Relaxed crystal structures

Mg3W2O10 (Pbcn), relaxed in r2SCAN+U:
{"group": "Pbcn", "cell": {"a": 23.63, "b": 5.727, "c": 4.943}, "sites": [["Mg", "4c", 0, 0.1682, 0.25], ["Mg", "8d", 0.1975, 0.1677, 0.2528], ["W", "8d", 0.0986, 0.6801, 0.2547], ["O", "8d", 0.056, 0.3917, 0.438], ["O", "8d", 0.048, 0.8756, 0.4029], ["O", "8d", 0.1415, 0.3939, 0.0691], ["O", "8d", 0.1498, 0.8725, 0.109], ["O", "8d", 0.2561, 0.3893, 0.4062]]}

Mg3W2O10 (Pbcn), relaxed in r2SCAN:
{"group": "Pbcn", "cell": {"a": 23.628, "b": 5.734, "c": 4.936}, "sites": [["Mg", "4c", 0, 0.1692, 0.25], ["Mg", "8d", 0.1975, 0.1682, 0.2513], ["W", "8d", 0.0986, 0.6806, 0.2541], ["O", "8d", 0.0559, 0.3919, 0.4382], ["O", "8d", 0.048, 0.8756, 0.4026], ["O", "8d", 0.1416, 0.394, 0.0678], ["O", "8d", 0.1498, 0.8724, 0.108], ["O", "8d", 0.2561, 0.3896, 0.4045]]}

Mg3W2O10 (C2/c), relaxed in r2SCAN+U:
{"group": "C2/c", "cell": {"a": 24.988, "b": 5.705, "c": 4.949, "beta": 106.94}, "sites": [["Mg", "4e", 0, 0.1686, 0.25], ["Mg", "8f", 0.195, 0.1658, 0.541], ["W", "8f", 0.0976, 0.6799, 0.3995], ["O", "8f", 0.0553, 0.3918, 0.5208], ["O", "8f", 0.0475, 0.8765, 0.4726], ["O", "8f", 0.1397, 0.3921, 0.2769], ["O", "8f", 0.1486, 0.8714, 0.3286], ["O", "8f", 0.2558, 0.4026, 0.7282]]}

Mg3W2O10 (P42/mnm), relaxed in r2SCAN+U:
{"group": "P4_2/mnm", "cell": {"a": 4.657, "c": 15.423}, "sites": [["Mg", "2a", 0, 0, 0], ["Mg", "4e", 0, 0, 0.3971], ["W", "4e", 0, 0, 0.1921], ["O", "4f", 0.2995, 0.2995, 0], ["O", "8j", 0.2901, 0.2901, 0.2087], ["O", "8j", 0.3053, 0.3053, 0.3912]]}

Mg3W4O16 (P1), relaxed in r2SCAN+U:
{"group": "P1", "cell": {"a": 6.775, "b": 6.894, "c": 11.536, "alpha": 90.01, "beta": 90.25, "gamma": 92.8}, "sites": [["Mg", "1a", 0, 0, 0], ["Mg", "1a", 0.0064, 0.9941, 0.5057], ["Mg", "1a", 0.2559, 0.7496, 0.8374], ["Mg", "1a", 0.4965, 0.5074, 0.4842], ["Mg", "1a", 0.5116, 0.4894, 0.991], ["Mg", "1a", 0.7519, 0.2486, 0.339], ["W", "1a", 0.0037, 0.497, 0.5801], ["W", "1a", 0.0075, 0.4963, 0.0781], ["W", "1a", 0.2437, 0.2319, 0.2615], ["W", "1a", 0.2478, 0.2523, 0.7652], ["W", "1a", 0.4977, 0.0153, 0.0818], ["W", "1a", 0.5039, 0.9781, 0.5797], ["W", "1a", 0.7607, 0.7247, 0.7605], ["W", "1a", 0.7753, 0.7593, 0.2629], ["O", "1a", 0.0459, 0.1924, 0.3601], ["O", "1a", 0.0583, 0.2305, 0.1158], ["O", "1a", 0.0628, 0.1794, 0.8621], ["O", "1a", 0.0631, 0.2308, 0.6151], ["O", "1a", 0.1911, 0.5087, 0.2278], ["O", "1a", 0.1923, 0.5137, 0.7288], ["O", "1a", 0.2042, 0.5471, 0.4891], ["O", "1a", 0.2152, 0.5542, 0.9855], ["O", "1a", 0.2983, 0.9639, 0.4882], ["O", "1a", 0.3005, 0.9437, 0.9843], ["O", "1a", 0.3063, 0.988, 0.2194], ["O", "1a", 0.3267, 0.9854, 0.7247], ["O", "1a", 0.4475, 0.2727, 0.6086], ["O", "1a", 0.4489, 0.3104, 0.8563], ["O", "1a", 0.4552, 0.2985, 0.3514], ["O", "1a", 0.4588, 0.2737, 0.1114], ["O", "1a", 0.5483, 0.6974, 0.8527], ["O", "1a", 0.5505, 0.7217, 0.609], ["O", "1a", 0.5628, 0.7243, 0.111], ["O", "1a", 0.57, 0.6805, 0.3471], ["O", "1a", 0.6944, 0.0077, 0.7239], ["O", "1a", 0.7013, 0.0142, 0.2256], ["O", "1a", 0.7066, 0.0251, 0.9926], ["O", "1a", 0.7087, 0.0534, 0.4886], ["O", "1a", 0.7981, 0.4416, 0.4843], ["O", "1a", 0.7985, 0.4786, 0.7213], ["O", "1a", 0.8023, 0.4488, 0.9886], ["O", "1a", 0.8388, 0.4818, 0.2307], ["O", "1a", 0.9503, 0.7647, 0.6186], ["O", "1a", 0.9506, 0.7631, 0.1149], ["O", "1a", 0.9527, 0.8155, 0.3675], ["O", "1a", 0.9594, 0.7906, 0.8573]]}

Mg3W4O16 (P-1), relaxed in r2SCAN+U:
{"group": "P-1", "cell": {"a": 9.445, "b": 5.733, "c": 10.065, "alpha": 91.19, "beta": 89.4, "gamma": 90.33}, "sites": [["Mg", "2i", 0.2447, 0.1732, 0.8831], ["Mg", "2i", 0.7503, 0.1609, 0.3785], ["Mg", "2i", 0.2548, 0.1551, 0.3742], ["W", "2i", -0.0066, 0.7032, 0.8499], ["W", "2i", 0.4758, 0.6638, 0.8774], ["W", "2i", -0.0014, 0.687, 0.3804], ["W", "2i", 0.4995, 0.6784, 0.378], ["O", "2i", 0.9307, 0.4348, 0.9835], ["O", "2i", 0.3939, 0.395, 0.9648], ["O", "2i", 0.8941, 0.3838, 0.4679], ["O", "2i", 0.3963, 0.3875, 0.4678], ["O", "2i", 0.6075, 0.4226, 0.7705], ["O", "2i", 0.1011, 0.4055, 0.7779], ["O", "2i", 0.6223, 0.3911, 0.2808], ["O", "2i", 0.1128, 0.3824, 0.2935], ["O", "2i", 0.8767, 0.8722, 0.9466], ["O", "2i", 0.3775, 0.8991, 0.9379], ["O", "2i", 0.8627, 0.8702, 0.4505], ["O", "2i", 0.3725, 0.8767, 0.4498], ["O", "2i", 0.6275, 0.8184, 0.7959], ["O", "2i", 0.1313, 0.8941, 0.7958], ["O", "2i", 0.6241, 0.8666, 0.2982], ["O", "2i", 0.118, 0.8883, 0.3137]]}

Mg2WO6 (C2/c), relaxed in r2SCAN+U:
{"group": "C2/c", "cell": {"a": 16.297, "b": 5.731, "c": 4.969, "beta": 117.13}, "sites": [["Mg", "8f", 0.1598, 0.1643, 0.4882], ["W", "4e", 0, 0.6775, 0.25], ["O", "8f", 0.0693, 0.3915, 0.1697], ["O", "8f", 0.0836, 0.8707, 0.2305], ["O", "8f", 0.2595, 0.4023, 0.7327]]}

Mg3W2O10 (C2/c), relaxed in r2SCAN+U:
{"group": "C2/c", "cell": {"a": 24.403, "b": 5.607, "c": 4.946, "beta": 87.61}, "sites": [["Mg", "4e", 0, 0.1711, 0.25], ["Mg", "8f", 0.1922, 0.1584, 0.226], ["W", "8f", 0.0965, 0.6808, 0.2396], ["O", "8f", 0.0547, 0.3919, 0.4306], ["O", "8f", 0.047, 0.88, 0.3928], ["O", "8f", 0.1367, 0.3885, 0.0491], ["O", "8f", 0.1477, 0.8728, 0.0808], ["O", "8f", 0.2553, 0.349, 0.1055]]}

Mg3W2O10 (P-1), relaxed in r2SCAN+U:
{"group": "P-1", "cell": {"a": 12.27, "b": 5.743, "c": 4.938, "alpha": 89.64, "beta": 103.16, "gamma": 90.26}, "sites": [["Mg", "2i", 0.0002, 0.1688, 0.2493], ["Mg", "2i", 0.3906, 0.1455, 0.4649], ["Mg", "2i", 0.3891, 0.8527, -0.0336], ["W", "2i", 0.1932, 0.6774, 0.3662], ["W", "2i", 0.1954, 0.3204, 0.8674], ["O", "2i", 0.1102, 0.3945, 0.5007], ["O", "2i", 0.11, 0.6067, 0.0015], ["O", "2i", 0.0952, 0.876, 0.4565], ["O", "2i", 0.0944, 0.124, 0.955], ["O", "2i", 0.2793, 0.3871, 0.2278], ["O", "2i", 0.281, 0.6096, 0.7309], ["O", "2i", 0.295, 0.8657, 0.2702], ["O", "2i", 0.2941, 0.1302, 0.7687], ["O", "2i", 0.4998, 0.0413, 0.2453], ["O", "2i", 0.4892, 0.4436, 0.6028]]}

MgW5O16 (Pc), relaxed in r2SCAN+U:
{"group": "Pn", "cell": {"a": 10.057, "b": 3.924, "c": 14.599, "beta": 90.27}, "sites": [["Mg", "2a", 0.0089, 0.9906, 0.0017], ["W", "2a", 0.0045, 0.077, 0.2095], ["W", "2a", 0.3215, 0.941, 0.0718], ["W", "2a", 0.6905, 0.9355, 0.0718], ["W", "2a", 0.1903, 0.064, 0.8246], ["W", "2a", 0.819, 0.0652, 0.8274], ["O", "2a", -0.0002, 0.4924, -0.0039], ["O", "2a", 0.0012, 0.5218, 0.2098], ["O", "2a", 0.317, 0.4936, 0.0724], ["O", "2a", 0.6827, 0.489, 0.0692], ["O", "2a", 0.1884, 0.5104, 0.8276], ["O", "2a", 0.821, 0.5108, 0.8254], ["O", "2a", 0.1321, 0.0065, 0.1158], ["O", "2a", 0.8751, 1.0051, 0.1132], ["O", "2a", 0.2357, 0.0006, 0.955], ["O", "2a", 0.7691, 0.0027, 0.9496], ["O", "2a", 0.0048, 1.0004, 0.8591], ["O", "2a", 0.1373, 0.0058, 0.296], ["O", "2a", 0.8715, 0.005, 0.299], ["O", "2a", 0.3564, -0.0099, 0.2004], ["O", "2a", 0.6492, -0.0119, 0.2027], ["O", "2a", 0.4969, -0.0073, 0.0424]]}

Mg4W3O14 (C2/c), relaxed in r2SCAN+U:
{"group": "C2/c", "cell": {"a": 34.048, "b": 5.696, "c": 4.942, "beta": 102.15}, "sites": [["Mg", "8f", 0.0702, 0.1694, 0.3566], ["Mg", "8f", 0.2104, 0.1661, 0.5641], ["W", "4e", 0, 0.6815, 0.25], ["W", "8f", 0.1404, 0.6804, 0.4643], ["O", "8f", 0.0303, 0.3922, 0.1097], ["O", "8f", 0.0361, 0.8764, 0.1545], ["O", "8f", 0.11, 0.392, 0.6037], ["O", "8f", 0.1044, 0.8769, 0.559], ["O", "8f", 0.1706, 0.3921, 0.3237], ["O", "8f", 0.1771, 0.8719, 0.3712], ["O", "8f", 0.2542, 0.4026, 0.7262]]}

Mg4W3O14 (P-1), relaxed in r2SCAN+U:
{"group": "P-1", "cell": {"a": 16.861, "b": 5.723, "c": 4.935, "alpha": 89.77, "beta": 99.37, "gamma": 90.14}, "sites": [["Mg", "2i", 0.1404, 0.1693, 0.3322], ["Mg", "2i", 0.1402, 0.8303, 0.833], ["Mg", "2i", 0.4213, 0.1459, 0.4833], ["Mg", "2i", 0.4204, 0.8522, 0.9846], ["W", "2i", -0.0005, 0.6814, 0.2496], ["W", "2i", 0.2796, 0.6776, 0.4171], ["W", "2i", 0.2806, 0.3198, 0.9176], ["O", "2i", 0.0607, 0.3923, 0.0995], ["O", "2i", 0.0606, 0.6075, 0.5998], ["O", "2i", 0.0721, 0.8756, 0.1423], ["O", "2i", 0.0722, 0.1239, 0.6418], ["O", "2i", 0.2196, 0.3944, 0.5653], ["O", "2i", 0.2195, 0.6064, 0.0659], ["O", "2i", 0.2088, 0.8764, 0.5231], ["O", "2i", 0.2082, 0.123, 0.0222], ["O", "2i", 0.3411, 0.3868, 0.2644], ["O", "2i", 0.3425, 0.6096, 0.7671], ["O", "2i", 0.3526, 0.8661, 0.3038], ["O", "2i", 0.3519, 0.1295, 0.8025], ["O", "2i", 0.4998, 0.0412, 0.2455], ["O", "2i", 0.4921, 0.4445, 0.6051]]}

Mg4W3O14 (C2/c), relaxed in r2SCAN+U:
{"group": "C2/c", "cell": {"a": 33.772, "b": 5.632, "c": 4.94, "beta": 88.09}, "sites": [["Mg", "8f", 0.0696, 0.1708, 0.2396], ["Mg", "8f", 0.2082, 0.1585, 0.2225], ["W", "4e", 0, 0.6827, 0.25], ["W", "8f", 0.1392, 0.6806, 0.2326], ["O", "8f", 0.03, 0.3919, 0.0589], ["O", "8f", 0.0358, 0.8782, 0.0941], ["O", "8f", 0.1091, 0.3921, 0.4219], ["O", "8f", 0.1035, 0.8793, 0.3842], ["O", "8f", 0.1683, 0.389, 0.0439], ["O", "8f", 0.1761, 0.8726, 0.076], ["O", "8f", 0.2539, 0.3479, 0.1066]]}
